Zr7AlN2 (Fm-3m)

Zr7AlN2 was derived from Ti7GaN2 (Fm-3m; itself a constructed crystal) by replacing Ga by Al, then replacing Ti by Zr.

Structure relaxed by r2SCAN in our DFT code. Relaxed separately: the hybrid HSE06 (our DFT code), PBEsol (our DFT code) and the machine-learned potential PET-MAD-S 1.6.

Computing times, on virtual CPUs of a shared AMD EPYC server
Method | k-points | One run
r2SCAN (our DFT code) | 7×7×7 | 32 s on 1 CPU
PBEsol (our DFT code) | 7×7×7 | 25 s on 1 CPU
revTPSS (VASP) | 7×7×7 | not given
HSE06 (our DFT code) | 7×7×7 | 85 s on 8 CPUs
PET-MAD-S 1.6 | n/a | under 1 s on 1 CPU
One run is the wall time to compute the 10-atom cell from scratch, at fixed geometry with those k-points, plus any analysis of its bands, orbitals and charges, which differs between methods.

HSE06 tends to make a metal's bands too wide and its moments too large, so a GGA is often nearer to measurement. The density of states is a broadened average over interpolated bands, and can be 20% or more from the value at the Fermi level itself.

Cubic, Fm-3m (No. 225), with a = 9.036 Å
N 8c (1/4, 1/4, 1/4)
Zr 4a (0, 0, 0), 24d (0, 1/4, 1/4)
Al 4b (0, 0, 1/2)

At 0 K, PBEsol finds no imaginary vibration at the zone centre.

Formation energy (eV/atom): r2SCAN gives −0.886, HSE06 gives −0.848, PBEsol gives −0.878, PET-MAD-S 1.6 gives −0.956
Volume per atom (Å³): r2SCAN gives 18.44, HSE06 gives 18.26, PBEsol gives 17.93, PET-MAD-S 1.6 gives 18.31
Bulk modulus (GPa): r2SCAN gives 145, HSE06 gives 149, PBEsol gives 149, PET-MAD-S 1.6 gives 128
Density of states at E_F (states/eV per atom): r2SCAN gives 0.83, HSE06 gives 0.74, PBEsol gives 0.86
Shear modulus (GPa): r2SCAN gives 63, HSE06 gives 58, PBEsol gives 66, PET-MAD-S 1.6 gives 65
Debye temperature from elasticity (K): r2SCAN gives 399, HSE06 gives 383, PBEsol gives 407, PET-MAD-S 1.6 gives 406
Highest phonon at Γ (cm⁻¹): HSE06 gives 513, PBEsol gives 524, PET-MAD-S 1.6 gives 552

It has no band gap in r2SCAN, and the states at the Fermi level are mainly Zr d. It has none in HSE06 either.